Relaxed structures from a DFT study of the bcc Mo(001) / Si-terminated fluorite CoSi2(001) junction

They can include metastable forms and reference structures, such as a clean host or a free molecule. Learned potentials proposed many of the starting structures, and made any amorphous part.

The stack (Co36Mo91Si72), relaxed in r2SCAN under constraints:
199
Lattice="11.3181 0 0 0 11.3181 0 0 0 34" pbc="T T F"
Mo 9.142 0.435 6.5
Mo 4.788 1.306 6.5
Mo 0.435 2.177 6.5
Mo 7.4 3.047 6.5
Mo 3.047 3.918 6.5
Mo 10.012 4.788 6.5
Mo 5.659 5.659 6.5
Mo 1.306 6.53 6.5
Mo 8.271 7.4 6.5
Mo 3.918 8.271 6.5
Mo 10.883 9.142 6.5
Mo 6.53 10.012 6.5
Mo 2.177 10.883 6.5
Mo 0 0 8.079
Mo 6.965 0.871 8.079
Mo 2.612 1.741 8.079
Mo 9.577 2.612 8.079
Mo 5.224 3.482 8.079
Mo 0.871 4.353 8.079
Mo 7.836 5.224 8.079
Mo 3.482 6.094 8.079
Mo 10.448 6.965 8.079
Mo 6.094 7.836 8.079
Mo 1.741 8.706 8.079
Mo 8.706 9.577 8.079
Mo 4.353 10.448 8.079
Mo 9.142 0.435 9.659
Mo 4.788 1.306 9.659
Mo 0.435 2.177 9.659
Mo 7.4 3.047 9.659
Mo 3.047 3.918 9.659
Mo 10.012 4.788 9.659
Mo 5.659 5.659 9.659
Mo 1.306 6.53 9.659
Mo 8.271 7.4 9.659
Mo 3.918 8.271 9.659
Mo 10.883 9.142 9.659
Mo 6.53 10.012 9.659
Mo 2.177 10.883 9.659
Mo 2.609 1.748 11.23
Mo 1.744 8.699 11.23
Mo 4.359 10.45 11.23
Mo 11.312 11.316 11.23
Mo 6.964 0.877 11.254
Mo 9.56 2.611 11.265
Mo 5.222 3.5 11.265
Mo 0.864 4.352 11.253
Mo 7.836 5.224 11.276
Mo 3.489 6.096 11.253
Mo 10.449 6.948 11.265
Mo 6.111 7.837 11.265
Mo 8.707 9.57 11.254
Mo 2.177 10.883 12.741
Mo 9.123 0.425 12.802
Mo 4.781 1.338 12.79
Mo 0.404 2.169 12.789
Mo 3.036 3.937 12.801
Mo 1.317 6.511 12.801
Mo 3.949 8.279 12.789
Mo 10.89 9.11 12.79
Mo 6.549 10.023 12.802
Mo 7.377 3.062 12.858
Mo 9.998 4.764 12.858
Mo 5.674 5.683 12.859
Mo 8.295 7.386 12.858
Mo 2.559 1.76 14.323
Mo 1.795 8.688 14.323
Mo 4.373 10.501 14.322
Mo 11.298 11.265 14.323
Mo 6.935 0.902 14.385
Mo 9.506 2.544 14.426
Mo 5.156 3.553 14.426
Mo 0.839 4.322 14.385
Mo 3.514 6.125 14.386
Mo 10.515 6.894 14.426
Mo 6.166 7.903 14.426
Mo 8.736 9.545 14.385
Mo 7.836 5.224 14.471
Mo 2.177 10.883 15.79
Mo 4.59 1.342 15.898
Mo 0.402 1.978 15.897
Mo 3.952 8.47 15.897
Mo 11.081 9.106 15.898
Mo 9.201 0.219 15.954
Mo 2.833 3.859 15.951
Mo 1.52 6.588 15.952
Mo 6.471 10.229 15.953
Mo 7.095 3.087 16.066
Mo 9.976 4.479 16.07
Mo 5.696 5.969 16.071
Mo 8.576 7.361 16.066
Si 2.368 1.481 17.497
Si 1.986 8.967 17.497
Si 4.095 10.693 17.496
Si 0.258 11.073 17.496
Si 9.921 1.892 17.633
Si 4.505 3.14 17.633
Si 11.167 7.308 17.633
Si 5.751 8.554 17.632
Si 6.174 1.17 17.676
Si 0.573 3.561 17.676
Si 3.78 6.887 17.676
Si 9.498 9.277 17.676
Si 2.177 5.223 17.905
Si 7.835 10.882 17.907
Si 8.402 3.642 18.016
Si 6.256 4.657 18.014
Si 9.417 5.79 18.014
Si 7.271 6.805 18.016
Co 4.205 1.292 18.845
Co 0.452 1.593 18.845
Co 3.902 8.855 18.845
Co 0.149 9.156 18.845
Co 8.039 1.548 18.872
Co 4.162 5.022 18.871
Co 0.192 5.426 18.871
Co 7.633 8.898 18.873
Co 7.836 5.223 19.47
Si 2.283 1.418 20.229
Si 2.072 9.03 20.229
Si 4.03 10.778 20.227
Si 0.325 10.988 20.228
Si 6.018 1.43 20.278
Si 9.863 1.487 20.299
Si 4.1 3.198 20.3
Si 0.311 3.406 20.278
Si 2.177 5.224 20.331
Si 4.043 7.042 20.278
Si 0.255 7.25 20.3
Si 5.809 8.96 20.299
Si 9.654 9.017 20.278
Si 7.836 10.883 20.332
Si 7.884 3.215 20.479
Si 5.827 5.175 20.478
Si 9.845 5.272 20.478
Si 7.789 7.232 20.479
Co 2.195 3.329 21.587
Co 2.159 7.119 21.587
Co 2.177 10.883 21.601
Co 5.94 10.864 21.586
Co 9.732 10.902 21.586
Co 5.946 3.252 21.688
Co 9.808 3.335 21.687
Co 5.865 7.112 21.687
Co 9.726 7.195 21.688
Si 2.182 1.446 22.941
Si 2.173 9.001 22.941
Si 0.296 10.888 22.942
Si 4.059 10.878 22.942
Si 5.946 1.386 22.991
Si 9.735 1.436 22.977
Si 0.355 3.333 22.991
Si 4.047 3.326 22.977
Si 7.868 3.329 22.999
Si 2.177 5.224 22.956
Si 5.942 5.191 22.999
Si 9.73 5.256 22.999
Si 0.307 7.122 22.978
Si 3.999 7.115 22.991
Si 7.805 7.118 22.999
Si 5.938 9.012 22.977
Si 9.727 9.061 22.991
Si 7.836 10.883 22.956
Co 0.291 1.451 24.284
Co 4.064 1.451 24.284
Co 7.836 1.451 24.284
Co 0.291 5.224 24.284
Co 4.064 5.224 24.284
Co 7.836 5.224 24.284
Co 0.291 8.996 24.284
Co 4.064 8.996 24.284
Co 7.836 8.996 24.284
Si 2.177 1.451 25.607
Si 5.95 1.451 25.607
Si 9.723 1.451 25.607
Si 0.291 3.337 25.607
Si 4.064 3.337 25.607
Si 7.836 3.337 25.607
Si 2.177 5.224 25.607
Si 5.95 5.224 25.607
Si 9.723 5.224 25.607
Si 0.291 7.11 25.607
Si 4.064 7.11 25.607
Si 7.836 7.11 25.607
Si 2.177 8.996 25.607
Si 5.95 8.996 25.607
Si 9.723 8.996 25.607
Si 0.291 10.883 25.607
Si 4.064 10.883 25.607
Si 7.836 10.883 25.607
Co 2.177 3.337 26.93
Co 5.95 3.337 26.93
Co 9.723 3.337 26.93
Co 2.177 7.11 26.93
Co 5.95 7.11 26.93
Co 9.723 7.11 26.93
Co 2.177 10.883 26.93
Co 5.95 10.883 26.93
Co 9.723 10.883 26.93

The stack (Co36Mo91Si72), relaxed in r2SCAN under constraints:
199
Lattice="11.3181 0 0 0 11.3181 0 0 0 34" pbc="T T F"
Mo 9.142 0.435 6.5
Mo 4.788 1.306 6.5
Mo 0.435 2.177 6.5
Mo 7.4 3.047 6.5
Mo 3.047 3.918 6.5
Mo 10.012 4.788 6.5
Mo 5.659 5.659 6.5
Mo 1.306 6.53 6.5
Mo 8.271 7.4 6.5
Mo 3.918 8.271 6.5
Mo 10.883 9.142 6.5
Mo 6.53 10.012 6.5
Mo 2.177 10.883 6.5
Mo 0 0 8.079
Mo 6.965 0.871 8.079
Mo 2.612 1.741 8.079
Mo 9.577 2.612 8.079
Mo 5.224 3.482 8.079
Mo 0.871 4.353 8.079
Mo 7.836 5.224 8.079
Mo 3.482 6.094 8.079
Mo 10.448 6.965 8.079
Mo 6.094 7.836 8.079
Mo 1.741 8.706 8.079
Mo 8.706 9.577 8.079
Mo 4.353 10.448 8.079
Mo 9.142 0.435 9.659
Mo 4.788 1.306 9.659
Mo 0.435 2.177 9.659
Mo 7.4 3.047 9.659
Mo 3.047 3.918 9.659
Mo 10.012 4.788 9.659
Mo 5.659 5.659 9.659
Mo 1.306 6.53 9.659
Mo 8.271 7.4 9.659
Mo 3.918 8.271 9.659
Mo 10.883 9.142 9.659
Mo 6.53 10.012 9.659
Mo 2.177 10.883 9.659
Mo 2.614 1.735 11.231
Mo 5.23 3.485 11.23
Mo 0.864 4.351 11.231
Mo 3.48 6.101 11.231
Mo 6.982 0.872 11.265
Mo 9.578 2.606 11.254
Mo 7.834 5.231 11.254
Mo 10.431 6.964 11.265
Mo 6.093 7.853 11.265
Mo 1.735 8.705 11.253
Mo 8.706 9.577 11.276
Mo 4.359 10.449 11.253
Mo 0.001 11.302 11.266
Mo 3.046 3.919 12.74
Mo 4.819 1.315 12.788
Mo 0.442 2.146 12.79
Mo 7.419 3.058 12.799
Mo 9.993 4.779 12.802
Mo 5.651 5.692 12.788
Mo 1.274 6.523 12.789
Mo 3.906 8.291 12.8
Mo 2.187 10.865 12.799
Mo 9.165 0.421 12.857
Mo 8.247 7.416 12.856
Mo 10.868 9.119 12.857
Mo 6.544 10.037 12.856
Mo 2.664 1.725 14.322
Mo 5.241 3.537 14.32
Mo 0.85 4.301 14.323
Mo 3.428 6.114 14.322
Mo 7.036 0.94 14.424
Mo 9.606 2.582 14.384
Mo 7.805 5.257 14.383
Mo 10.376 6.899 14.424
Mo 6.026 7.907 14.424
Mo 1.71 8.677 14.384
Mo 4.384 10.48 14.383
Mo 0.066 11.249 14.426
Mo 8.706 9.578 14.47
Mo 3.046 3.919 15.79
Mo 4.824 1.506 15.899
Mo 0.632 2.141 15.9
Mo 7.338 3.267 15.946
Mo 5.459 5.698 15.898
Mo 1.271 6.332 15.897
Mo 2.39 10.944 15.946
Mo 10.068 4.573 15.958
Mo 3.702 8.215 15.955
Mo 9.445 0.396 16.066
Mo 7.965 7.44 16.062
Mo 10.846 8.832 16.07
Mo 6.566 10.322 16.065
Si 2.858 2.003 17.498
Si 4.966 3.728 17.495
Si 1.129 4.107 17.499
Si 3.238 5.834 17.497
Si 0.725 0.339 17.637
Si 6.627 1.6 17.637
Si 10.795 6.244 17.638
Si 5.37 7.491 17.638
Si 10.37 2.308 17.683
Si 7.047 5.524 17.673
Si 1.446 7.913 17.679
Si 4.658 11.24 17.678
Si 8.699 3.907 17.908
Si 3.041 9.586 17.907
Si 9.269 7.991 18.014
Si 7.122 9.01 18.013
Si 10.285 10.142 18.015
Si 8.138 11.158 18.017
Co 4.776 1.891 18.847
Co 1.022 2.188 18.849
Co 5.076 5.642 18.846
Co 1.325 5.945 18.848
Co 8.508 1.928 18.885
Co 8.911 5.895 18.871
Co 5.026 9.375 18.873
Co 1.057 9.775 18.879
Co 8.702 9.573 19.468
Si 2.944 2.062 20.232
Si 4.902 3.812 20.231
Si 1.196 4.021 20.23
Si 3.154 5.769 20.232
Si 4.913 0.076 20.281
Si 1.125 0.281 20.305
Si 6.68 1.992 20.304
Si 10.526 2.048 20.284
Si 8.708 3.914 20.335
Si 6.89 5.78 20.279
Si 10.734 5.837 20.302
Si 4.97 7.549 20.302
Si 1.18 7.758 20.282
Si 3.046 9.575 20.334
Si 8.661 0.258 20.485
Si 8.755 7.566 20.479
Si 6.696 9.526 20.48
Si 10.706 9.622 20.483
Co 3.03 0.152 21.591
Co 3.048 3.916 21.605
Co 6.811 3.898 21.59
Co 10.603 3.935 21.589
Co 3.065 7.68 21.59
Co 6.734 0.145 21.692
Co 10.598 0.228 21.696
Co 6.817 7.603 21.689
Co 10.677 7.683 21.691
Si 3.043 2.035 22.944
Si 1.166 3.92 22.945
Si 4.929 3.911 22.945
Si 3.052 5.798 22.944
Si 4.869 0.147 22.995
Si 1.178 0.154 22.982
Si 8.674 0.15 23.003
Si 6.809 2.045 22.981
Si 10.597 2.095 22.995
Si 8.707 3.916 22.959
Si 6.817 5.738 22.994
Si 10.605 5.786 22.982
Si 1.225 7.684 22.995
Si 4.918 7.676 22.981
Si 8.736 7.679 23.002
Si 6.813 9.542 23.002
Si 3.047 9.575 22.959
Si 10.601 9.605 23.003
Co 1.161 2.029 24.288
Co 4.934 2.029 24.288
Co 8.706 2.029 24.288
Co 1.161 5.802 24.288
Co 4.934 5.802 24.288
Co 8.706 5.802 24.288
Co 1.161 9.575 24.288
Co 4.934 9.575 24.288
Co 8.706 9.575 24.288
Si 1.161 0.143 25.611
Si 4.934 0.143 25.611
Si 8.706 0.143 25.611
Si 3.047 2.029 25.611
Si 6.82 2.029 25.611
Si 10.593 2.029 25.611
Si 1.161 3.916 25.611
Si 4.934 3.916 25.611
Si 8.706 3.916 25.611
Si 3.047 5.802 25.611
Si 6.82 5.802 25.611
Si 10.593 5.802 25.611
Si 1.161 7.688 25.611
Si 4.934 7.688 25.611
Si 8.706 7.688 25.611
Si 3.047 9.575 25.611
Si 6.82 9.575 25.611
Si 10.593 9.575 25.611
Co 3.047 0.143 26.934
Co 6.82 0.143 26.934
Co 10.593 0.143 26.934
Co 3.047 3.916 26.934
Co 6.82 3.916 26.934
Co 10.593 3.916 26.934
Co 3.047 7.688 26.934
Co 6.82 7.688 26.934
Co 10.593 7.688 26.934

The stack (Co36Mo91Si72), relaxed in r2SCAN under constraints:
199
Lattice="11.3181 0 0 0 11.3181 0 0 0 34" pbc="T T F"
Mo 9.142 0.435 6.5
Mo 4.788 1.306 6.5
Mo 0.435 2.177 6.5
Mo 7.4 3.047 6.5
Mo 3.047 3.918 6.5
Mo 10.012 4.788 6.5
Mo 5.659 5.659 6.5
Mo 1.306 6.53 6.5
Mo 8.271 7.4 6.5
Mo 3.918 8.271 6.5
Mo 10.883 9.142 6.5
Mo 6.53 10.012 6.5
Mo 2.177 10.883 6.5
Mo 0 0 8.079
Mo 6.965 0.871 8.079
Mo 2.612 1.741 8.079
Mo 9.577 2.612 8.079
Mo 5.224 3.482 8.079
Mo 0.871 4.353 8.079
Mo 7.836 5.224 8.079
Mo 3.482 6.094 8.079
Mo 10.448 6.965 8.079
Mo 6.094 7.836 8.079
Mo 1.741 8.706 8.079
Mo 8.706 9.577 8.079
Mo 4.353 10.448 8.079
Mo 9.142 0.435 9.659
Mo 4.788 1.306 9.659
Mo 0.435 2.177 9.659
Mo 7.4 3.047 9.659
Mo 3.047 3.918 9.659
Mo 10.012 4.788 9.659
Mo 5.659 5.659 9.659
Mo 1.306 6.53 9.659
Mo 8.271 7.4 9.659
Mo 3.918 8.271 9.659
Mo 10.883 9.142 9.659
Mo 6.53 10.012 9.659
Mo 2.177 10.883 9.659
Mo 9.58 2.606 11.231
Mo 0.877 4.356 11.232
Mo 7.83 5.222 11.232
Mo 10.445 6.972 11.233
Mo 0.007 0.001 11.253
Mo 6.967 0.853 11.266
Mo 2.63 1.743 11.265
Mo 5.226 3.477 11.255
Mo 3.482 6.101 11.255
Mo 6.078 7.835 11.267
Mo 1.74 8.723 11.266
Mo 8.701 9.575 11.254
Mo 4.354 10.448 11.276
Mo 10.013 4.79 12.744
Mo 9.154 0.416 12.799
Mo 0.469 2.186 12.79
Mo 7.41 3.016 12.792
Mo 3.067 3.93 12.804
Mo 5.641 5.65 12.802
Mo 1.299 6.562 12.792
Mo 8.241 7.393 12.793
Mo 10.873 9.16 12.805
Mo 4.813 1.292 12.856
Mo 3.895 8.286 12.859
Mo 6.516 9.988 12.86
Mo 2.192 10.906 12.857
Mo 9.634 2.596 14.324
Mo 0.892 4.409 14.327
Mo 7.818 5.171 14.327
Mo 10.396 6.986 14.33
Mo 0.035 0.031 14.385
Mo 7.035 0.799 14.428
Mo 2.685 1.81 14.426
Mo 5.256 3.45 14.386
Mo 3.454 6.127 14.387
Mo 6.024 7.769 14.43
Mo 1.676 8.777 14.429
Mo 8.677 9.546 14.389
Mo 4.355 10.448 14.473
Mo 10.013 4.789 15.795
Mo 9.361 0.499 15.939
Mo 0.474 2.377 15.903
Mo 7.6 3.006 15.907
Mo 5.722 5.441 15.949
Mo 1.109 6.567 15.903
Mo 8.236 7.204 15.905
Mo 2.992 4.137 15.963
Mo 10.67 9.09 15.967
Mo 5.092 1.265 16.059
Mo 3.614 8.309 16.07
Mo 6.492 9.703 16.075
Mo 2.213 11.19 16.063
Si 9.82 2.871 17.499
Si 0.612 4.596 17.502
Si 8.092 4.973 17.502
Si 10.199 6.703 17.506
Si 7.705 1.198 17.646
Si 6.428 7.11 17.64
Si 1.016 8.355 17.648
Si 0.3 0.787 17.675
Si 2.264 2.476 17.652
Si 6.013 3.166 17.684
Si 2.69 6.389 17.685
Si 8.4 8.779 17.695
Si 4.369 4.798 17.912
Si 9.986 10.465 17.911
Si 3.784 0.719 18.016
Si 4.913 8.869 18.023
Si 2.762 9.887 18.015
Si 5.929 11.018 18.021
Co 0.412 2.757 18.852
Co 4.148 2.814 18.883
Co 7.984 3.052 18.852
Co 0.718 6.508 18.854
Co 4.548 6.78 18.89
Co 8.278 6.808 18.854
Co 0.661 10.24 18.87
Co 8.012 10.635 18.901
Co 4.341 10.454 19.47
Si 9.902 2.929 20.239
Si 0.54 4.678 20.237
Si 8.151 4.886 20.235
Si 10.111 6.636 20.236
Si 0.55 0.942 20.282
Si 8.081 1.15 20.313
Si 2.32 2.864 20.307
Si 6.168 2.92 20.286
Si 4.348 4.79 20.34
Si 2.53 6.654 20.288
Si 6.372 6.708 20.311
Si 0.608 8.419 20.307
Si 8.135 8.623 20.292
Si 10.002 10.442 20.339
Si 4.3 1.139 20.485
Si 4.393 8.452 20.49
Si 2.335 10.395 20.481
Si 6.34 10.489 20.493
Co 9.989 1.02 21.597
Co 2.451 4.767 21.595
Co 6.243 4.803 21.596
Co 10.005 4.784 21.61
Co 10.024 8.547 21.595
Co 2.374 1.015 21.691
Co 6.235 1.1 21.699
Co 2.452 8.476 21.697
Co 6.316 8.552 21.704
Si 10 2.903 22.949
Si 10.009 6.665 22.95
Si 0.511 1.016 23
Si 4.313 1.02 23.007
Si 8.136 1.023 22.986
Si 2.447 2.913 22.985
Si 6.236 2.965 23
Si 0.569 4.78 22.95
Si 4.346 4.785 22.964
Si 8.125 4.789 22.951
Si 2.455 6.609 22.998
Si 6.243 6.654 22.988
Si 0.557 8.545 22.987
Si 4.375 8.549 23.008
Si 8.185 8.553 23
Si 2.45 10.415 23.006
Si 10.005 10.443 22.964
Si 6.239 10.478 23.008
Co 0.573 2.899 24.293
Co 4.346 2.899 24.293
Co 8.119 2.899 24.293
Co 0.573 6.671 24.293
Co 4.346 6.671 24.293
Co 8.119 6.671 24.293
Co 0.573 10.444 24.293
Co 4.346 10.444 24.293
Co 8.119 10.444 24.293
Si 0.573 1.012 25.616
Si 4.346 1.012 25.616
Si 8.119 1.012 25.616
Si 2.459 2.899 25.616
Si 6.232 2.899 25.616
Si 10.005 2.899 25.616
Si 0.573 4.785 25.616
Si 4.346 4.785 25.616
Si 8.119 4.785 25.616
Si 2.459 6.671 25.616
Si 6.232 6.671 25.616
Si 10.005 6.671 25.616
Si 0.573 8.558 25.616
Si 4.346 8.558 25.616
Si 8.119 8.558 25.616
Si 2.459 10.444 25.616
Si 6.232 10.444 25.616
Si 10.005 10.444 25.616
Co 2.459 1.012 26.939
Co 6.232 1.012 26.939
Co 10.005 1.012 26.939
Co 2.459 4.785 26.939
Co 6.232 4.785 26.939
Co 10.005 4.785 26.939
Co 2.459 8.558 26.939
Co 6.232 8.558 26.939
Co 10.005 8.558 26.939

The stack (Co36Mo91Si72), relaxed in r2SCAN under constraints:
199
Lattice="11.3181 0 0 0 11.3181 0 0 0 34" pbc="T T F"
Mo 9.142 0.435 6.5
Mo 4.788 1.306 6.5
Mo 0.435 2.177 6.5
Mo 7.4 3.047 6.5
Mo 3.047 3.918 6.5
Mo 10.012 4.788 6.5
Mo 5.659 5.659 6.5
Mo 1.306 6.53 6.5
Mo 8.271 7.4 6.5
Mo 3.918 8.271 6.5
Mo 10.883 9.142 6.5
Mo 6.53 10.012 6.5
Mo 2.177 10.883 6.5
Mo 0 0 8.079
Mo 6.965 0.871 8.079
Mo 2.612 1.741 8.079
Mo 9.577 2.612 8.079
Mo 5.224 3.482 8.079
Mo 0.871 4.353 8.079
Mo 7.836 5.224 8.079
Mo 3.482 6.094 8.079
Mo 10.448 6.965 8.079
Mo 6.094 7.836 8.079
Mo 1.741 8.706 8.079
Mo 8.706 9.577 8.079
Mo 4.353 10.448 8.079
Mo 9.142 0.435 9.659
Mo 4.788 1.306 9.659
Mo 0.435 2.177 9.659
Mo 7.4 3.047 9.659
Mo 3.047 3.918 9.659
Mo 10.012 4.788 9.659
Mo 5.659 5.659 9.659
Mo 1.306 6.53 9.659
Mo 8.271 7.4 9.659
Mo 3.918 8.271 9.659
Mo 10.883 9.142 9.659
Mo 6.53 10.012 9.659
Mo 2.177 10.883 9.659
Mo 6.966 0.875 11.247
Mo 9.582 2.61 11.248
Mo 7.83 5.221 11.249
Mo 6.082 7.836 11.248
Mo 8.707 9.571 11.246
Mo 2.622 1.743 11.252
Mo 5.222 3.495 11.257
Mo 0.875 4.35 11.255
Mo 3.475 6.097 11.266
Mo 10.449 6.954 11.252
Mo 1.739 8.705 11.262
Mo 4.35 10.451 11.254
Mo 0.01 11.313 11.254
Mo 9.155 0.429 12.781
Mo 4.805 1.316 12.814
Mo 0.449 2.166 12.813
Mo 7.4 3.052 12.823
Mo 3.047 3.932 12.82
Mo 10.008 4.778 12.784
Mo 5.643 5.667 12.814
Mo 1.289 6.535 12.823
Mo 8.253 7.392 12.811
Mo 3.896 8.286 12.847
Mo 10.882 9.129 12.814
Mo 6.538 10.019 12.775
Mo 2.174 10.885 12.815
Mo 7.02 0.907 14.387
Mo 2.654 1.757 14.389
Mo 9.602 2.577 14.37
Mo 5.229 3.537 14.399
Mo 0.895 4.328 14.386
Mo 7.805 5.205 14.374
Mo 3.428 6.129 14.425
Mo 10.412 6.932 14.388
Mo 6.056 7.854 14.367
Mo 1.711 8.705 14.442
Mo 8.72 9.533 14.37
Mo 4.367 10.465 14.373
Mo 0.038 11.289 14.385
Mo 10.037 4.702 15.845
Mo 6.597 10.028 15.796
Mo 9.282 0.376 15.85
Mo 5.514 5.772 15.943
Mo 2.262 10.972 15.935
Mo 4.877 1.457 15.96
Mo 0.542 2.184 16.005
Mo 3.024 3.952 16.034
Mo 1.201 6.462 15.977
Mo 8.198 7.244 16.022
Mo 10.754 8.977 15.984
Mo 7.462 3.109 16.079
Mo 3.706 8.279 16.204
Si 4.584 10.672 17.076
Si 9.8 2.466 17.23
Si 5.226 3.756 17.247
Si 5.979 8.056 17.167
Si 2.83 1.764 17.35
Si 0.797 4.347 17.451
Si 3.128 6.089 17.522
Si 10.428 6.569 17.507
Si 1.196 8.185 17.712
Si 0.799 0.564 17.856
Si 8.739 4.475 17.921
Si 6.827 5.957 17.94
Si 6.408 1.742 17.988
Si 8.736 8.475 17.988
Si 10.23 10.299 17.982
Si 8.431 0.558 18.124
Si 2.802 9.813 18.121
Si 6.669 10.366 18.253
Co 1.043 6.214 18.843
Co 4.901 6.713 18.759
Co 1.202 2.535 18.876
Co 4.503 2.494 18.9
Co 8.679 6.404 19.01
Co 8.457 2.565 19.056
Co 0.86 10.031 19.098
Co 4.715 9.915 19.231
Co 8.524 10.084 19.471
Si 4.755 4.425 20.236
Si 2.946 6.274 20.21
Si 10.477 2.524 20.293
Si 1.008 4.391 20.306
Si 4.703 0.6 20.383
Si 1 0.667 20.407
Si 6.523 2.506 20.41
Si 8.575 4.448 20.428
Si 6.663 6.347 20.392
Si 10.528 6.264 20.369
Si 0.992 8.074 20.375
Si 2.845 2.475 20.459
Si 2.8 10.022 20.54
Si 8.537 0.758 20.585
Si 4.786 8.118 20.553
Si 8.563 8.114 20.564
Si 6.564 10.018 20.64
Si 10.465 10.024 20.593
Co 6.616 4.429 21.638
Co 2.908 4.432 21.659
Co 10.465 4.376 21.701
Co 2.848 8.073 21.734
Co 2.842 0.604 21.778
Co 6.581 0.669 21.782
Co 10.464 0.681 21.754
Co 10.486 8.091 21.799
Co 6.663 8.105 21.857
Si 1.027 4.381 23.038
Si 4.765 4.378 23.037
Si 8.539 4.383 23.035
Si 0.992 0.614 23.115
Si 4.716 0.612 23.096
Si 8.53 0.626 23.097
Si 2.881 2.532 23.053
Si 10.426 2.535 23.078
Si 6.658 2.562 23.069
Si 2.885 6.243 23.09
Si 6.657 6.223 23.114
Si 10.433 6.215 23.09
Si 4.738 8.143 23.103
Si 8.584 8.149 23.115
Si 1.016 8.153 23.112
Si 2.878 10.009 23.09
Si 6.652 10.063 23.125
Si 10.438 10.054 23.095
Co 0.998 2.496 24.399
Co 4.77 2.496 24.399
Co 8.543 2.496 24.399
Co 0.998 6.268 24.399
Co 4.77 6.268 24.399
Co 8.543 6.268 24.399
Co 0.998 10.041 24.399
Co 4.77 10.041 24.399
Co 8.543 10.041 24.399
Si 0.998 0.609 25.722
Si 4.77 0.609 25.722
Si 8.543 0.609 25.722
Si 2.884 2.496 25.722
Si 6.657 2.496 25.722
Si 10.429 2.496 25.722
Si 0.998 4.382 25.722
Si 4.77 4.382 25.722
Si 8.543 4.382 25.722
Si 2.884 6.268 25.722
Si 6.657 6.268 25.722
Si 10.429 6.268 25.722
Si 0.998 8.155 25.722
Si 4.77 8.155 25.722
Si 8.543 8.155 25.722
Si 2.884 10.041 25.722
Si 6.657 10.041 25.722
Si 10.429 10.041 25.722
Co 2.884 0.609 27.045
Co 6.657 0.609 27.045
Co 10.429 0.609 27.045
Co 2.884 4.382 27.045
Co 6.657 4.382 27.045
Co 10.429 4.382 27.045
Co 2.884 8.155 27.045
Co 6.657 8.155 27.045
Co 10.429 8.155 27.045
